Relaxed crystal structures

Sr5ZrTi4O15 (R-3m), relaxed in HSE06:
{"group": "R-3m", "cell": {"a": 5.571, "c": 34.219}, "sites": [["Sr", "3a", 0, 0, 0], ["Sr", "6c", 0, 0, 0.203], ["Sr", "6c", 0, 0, 0.3978], ["Zr", "3b", 0, 0, 0.5], ["Ti", "6c", 0, 0, 0.0984], ["Ti", "6c", 0, 0, 0.3004], ["O", "9e", 0.5, 0, 0], ["O", "18h", 0.1617, 0.8383, 0.1311], ["O", "18h", 0.1658, 0.8342, 0.7321]]}

NaSr2LaTi4O12 (P-42m), relaxed in HSE06:
{"group": "P-42m", "cell": {"a": 5.464, "c": 7.792}, "sites": [["Na", "1a", 0, 0, 0], ["Sr", "1b", 0.5, 0.5, 0.5], ["Sr", "1c", 0, 0, 0.5], ["La", "1d", 0.5, 0.5, 0], ["Ti", "4m", 0, 0.5, 0.2478], ["O", "2e", 0.5, 0, 0], ["O", "2f", 0.5, 0, 0.5], ["O", "4n", 0.2254, 0.2254, 0.2491], ["O", "4n", 0.2853, 0.2853, 0.755]]}

BaSr3Ti4O12 (P4/mmm), relaxed in HSE06:
{"group": "P4/mmm", "cell": {"a": 3.916, "c": 15.662}, "sites": [["Ba", "1a", 0, 0, 0], ["Sr", "1b", 0, 0, 0.5], ["Sr", "2g", 0, 0, 0.2521], ["Ti", "2h", 0.5, 0.5, 0.1286], ["Ti", "2h", 0.5, 0.5, 0.3761], ["O", "1c", 0.5, 0.5, 0], ["O", "1d", 0.5, 0.5, 0.5], ["O", "2h", 0.5, 0.5, 0.252], ["O", "4i", 0, 0.5, 0.1301], ["O", "4i", 0, 0.5, 0.3761]]}

Sr2CaTi3O9 (P4/mmm), relaxed in HSE06:
{"group": "P4/mmm", "cell": {"a": 3.878, "c": 11.629}, "sites": [["Sr", "2g", 0, 0, 0.332], ["Ca", "1a", 0, 0, 0], ["Ti", "1d", 0.5, 0.5, 0.5], ["Ti", "2h", 0.5, 0.5, 0.1639], ["O", "1c", 0.5, 0.5, 0], ["O", "2e", 0, 0.5, 0.5], ["O", "2h", 0.5, 0.5, 0.3322], ["O", "4i", 0, 0.5, 0.1623]]}
